Relaxed structures: I41md NbP(103) on Pnma IrGe(001)

4 cells of NbP(103) on 5 of IrGe(001), with [010] along [1-10]; the film is strained by −0.1% and −2.3% in the plane and +0.9% along its normal. The learned potential PET-MAD placed the film on the substrate, for up to three pairs of terminations. DFT then relaxed up to 6 Å on each side of the interface, with the rest of the substrate held and the rest of the film rigid, and the same atoms of each slab alone.

The interface (40 Ge, 40 Ir, 40 Nb and 40 P atoms), relaxed in r2SCAN+rVV10:
160
Lattice="3.5508 5.5598 0 -14.2032 5.5598 0 0 0 38.4" pbc="T T F"
Ge -2.662 1.665 7.391
Ge 0.889 1.665 7.391
Ge -9.763 7.224 7.391
Ge -6.212 7.224 7.391
Ge -2.661 7.224 7.391
Ir -11.542 5.581 8.096
Ir -7.991 5.581 8.096
Ir -4.441 5.581 8.096
Ir -0.89 5.581 8.096
Ir 2.661 5.581 8.096
Ir -4.438 2.823 8.532
Ir -0.887 2.823 8.532
Ir -11.54 8.383 8.532
Ir -7.989 8.383 8.532
Ir -4.438 8.383 8.532
Ge -9.765 4.479 9.357
Ge -6.214 4.479 9.357
Ge -2.663 4.479 9.357
Ge 0.888 4.479 9.357
Ge -9.765 10.038 9.357
Ge -0.888 1.095 10.33
Ge -11.54 6.654 10.33
Ge -7.99 6.654 10.33
Ge -4.439 6.654 10.33
Ge -0.888 6.654 10.33
Ir -6.216 2.783 11.141
Ir -2.665 2.783 11.141
Ir 0.886 2.783 11.141
Ir -9.766 8.342 11.141
Ir -6.216 8.342 11.141
Ir -13.316 5.566 11.659
Ir -9.765 5.566 11.659
Ir -6.215 5.566 11.659
Ir -2.664 5.566 11.659
Ir 0.887 5.566 11.659
Ge -7.989 3.842 12.491
Ge -4.439 3.842 12.491
Ge -0.888 3.842 12.491
Ge -11.54 9.402 12.491
Ge -7.989 9.402 12.491
Ge -2.663 1.718 13.464
Ge 0.888 1.718 13.464
Ge -9.765 7.277 13.464
Ge -6.214 7.277 13.464
Ge -2.663 7.277 13.464
Ir -11.539 5.543 14.313
Ir 2.6 5.5 14.325
Ir -4.464 5.555 14.252
Ir -0.866 5.569 14.342
Ir -7.926 5.569 14.368
Ir -0.903 2.728 14.774
Ir -4.425 2.767 14.83
Ir -11.546 8.275 14.845
Ir -8.01 8.324 14.82
Ir -4.396 8.372 14.768
Ge -9.743 4.424 15.472
Ge -6.161 4.433 15.639
Ge 0.821 4.375 15.571
Ge -2.665 4.542 15.601
Ge -9.784 9.989 15.578
Ge -4.451 6.667 16.442
Ge -0.987 0.889 16.614
Ge -11.518 6.524 16.616
Ge -7.757 6.721 16.661
Ge -0.885 6.705 16.761
Ir -2.506 2.729 17.194
Ir -9.762 8.109 17.245
Ir 0.45 2.774 17.412
Ir -5.939 8.535 17.358
Ir -6.468 2.966 17.564
Ir -13.265 5.534 17.929
Ir -2.884 5.801 18.022
Ge -11.659 9.11 18.196
Ir -5.905 5.84 18.298
Ge -8.135 4.7 18.421
Ge -8.059 9.186 18.43
Ge -4.303 3.527 18.543
Ir 0.981 5.603 18.533
Ge -1.091 4.267 18.594
Ir -10.334 5.673 18.972
P -4.681 7.545 19.638
P 0.77 1.96 19.691
P 2.563 4.79 20.184
P -6.383 4.706 20.261
P -0.152 6.575 20.422
Nb -5.855 2.328 20.481
Nb -4.045 5.226 20.599
P -9.009 6.669 20.587
Nb -11.093 7.958 20.607
P -2.023 3.718 20.664
Nb -12.841 5.261 20.66
P -7.353 9.324 20.66
Nb -1.369 1.414 21.229
Nb -8.531 4.224 21.24
Nb 0.402 4.214 21.233
Nb -6.647 6.962 21.206
P -4.622 3.567 22.429
P -2.845 6.399 22.448
P -11.732 6.433 22.519
P -9.944 9.174 22.502
Nb -0.462 6.782 23.049
P -0.171 2.594 23.111
Nb -2.227 4.02 23.11
P -7.292 5.36 23.123
P 1.59 5.383 23.117
Nb -9.341 6.79 23.109
P -5.501 8.147 23.102
Nb -7.567 9.587 23.133
Nb -6.664 2.983 23.749
Nb -4.891 5.764 23.746
Nb -13.779 5.782 23.766
Nb -12.001 8.571 23.776
P -2.817 2.403 24.977
P -9.909 5.195 25.002
P -1.03 5.198 24.985
P -8.132 7.967 25.002
Nb -0.43 2.817 25.636
P -5.463 4.172 25.648
Nb -7.532 5.596 25.636
Nb 1.346 5.596 25.636
P -12.565 6.952 25.648
P -3.688 6.952 25.648
Nb -5.756 8.376 25.636
P -10.789 9.732 25.648
Nb -3.085 4.575 26.288
Nb -10.186 7.355 26.288
Nb -1.309 7.355 26.288
Nb -8.411 10.135 26.288
P -1.022 1.229 27.53
P -8.124 4.009 27.53
P 0.753 4.009 27.53
P -6.349 6.789 27.53
P -3.624 2.948 28.145
P -10.726 5.728 28.145
P -1.849 5.728 28.145
P -8.95 8.508 28.145
Nb -5.721 4.395 28.164
Nb -12.823 7.175 28.164
Nb -3.946 7.175 28.164
Nb -11.047 9.955 28.164
Nb -1.247 3.351 28.933
Nb -8.349 6.131 28.933
Nb 0.528 6.131 28.933
Nb -6.574 8.911 28.933
P -6.247 2.77 30.067
P -13.348 5.55 30.067
P -4.471 5.55 30.067
P -11.573 8.33 30.067
Nb -3.921 3.22 30.517
Nb -11.023 6 30.517
Nb -2.146 6 30.517
Nb -9.247 8.779 30.517
P -2.008 1.85 31.044
Nb 0.455 2.224 30.981
P -9.11 4.63 31.044
P -0.233 4.63 31.044
Nb -6.646 5.003 30.981
Nb 2.231 5.003 30.981
P -7.335 7.41 31.044
Nb -4.871 7.783 30.981

The strained slab of I41md NbP(103) alone (40 Nb and 40 P atoms), relaxed in r2SCAN+rVV10:
80
Lattice="3.5508 5.5598 0 -14.2032 5.5598 0 0 0 25.6" pbc="T T F"
P 0.807 1.953 7.247
P -6.295 4.733 7.246
P 2.583 4.733 7.246
P -4.519 7.513 7.247
P -2.009 3.781 7.845
P -9.11 6.561 7.844
P -0.233 6.561 7.844
P -7.335 9.341 7.844
Nb -5.799 2.441 8.01
Nb -12.901 5.22 8.01
Nb -4.024 5.22 8.01
Nb -11.125 8 8.01
Nb -1.38 1.413 8.465
Nb -8.482 4.192 8.465
Nb 0.396 4.192 8.465
Nb -6.706 6.972 8.465
P -4.591 3.606 9.828
P -11.693 6.386 9.828
P -2.816 6.386 9.828
P -9.917 9.166 9.828
P -0.166 2.583 10.371
Nb -2.206 4.003 10.389
P -7.267 5.363 10.371
P 1.61 5.363 10.371
Nb -9.307 6.783 10.389
Nb -0.43 6.783 10.389
P -5.492 8.143 10.371
Nb -7.532 9.562 10.389
Nb -6.659 2.992 11.041
Nb -13.761 5.772 11.041
Nb -4.884 5.772 11.041
Nb -11.985 8.552 11.041
P -2.776 2.395 12.281
P -9.877 5.175 12.281
P -1 5.175 12.281
P -8.102 7.955 12.281
Nb -0.406 2.805 12.915
P -5.439 4.161 12.927
Nb -7.507 5.585 12.915
Nb 1.37 5.585 12.915
P -12.54 6.941 12.927
P -3.663 6.941 12.927
Nb -5.732 8.365 12.915
P -10.765 9.72 12.927
Nb -3.06 4.564 13.568
Nb -10.162 7.344 13.568
Nb -1.285 7.344 13.568
Nb -8.386 10.124 13.568
P -0.998 1.218 14.809
P -8.1 3.998 14.809
P 0.777 3.998 14.809
P -6.324 6.778 14.809
P -3.6 2.937 15.425
Nb -5.697 4.384 15.443
P -10.701 5.717 15.425
P -1.824 5.717 15.425
Nb -12.798 7.164 15.443
Nb -3.921 7.164 15.443
P -8.926 8.497 15.425
Nb -11.023 9.944 15.443
Nb -1.223 3.34 16.212
Nb -8.325 6.12 16.212
Nb 0.552 6.12 16.212
Nb -6.549 8.9 16.212
P -6.222 2.759 17.346
P -13.324 5.539 17.346
P -4.447 5.539 17.346
P -11.549 8.319 17.346
Nb -3.897 3.208 17.797
Nb -10.998 5.988 17.797
Nb -2.121 5.988 17.797
Nb -9.223 8.768 17.797
P -1.984 1.839 18.323
Nb 0.48 2.212 18.26
P -9.086 4.619 18.323
P -0.209 4.619 18.323
Nb -6.622 4.992 18.26
Nb 2.255 4.992 18.26
P -7.31 7.398 18.323
Nb -4.847 7.772 18.26
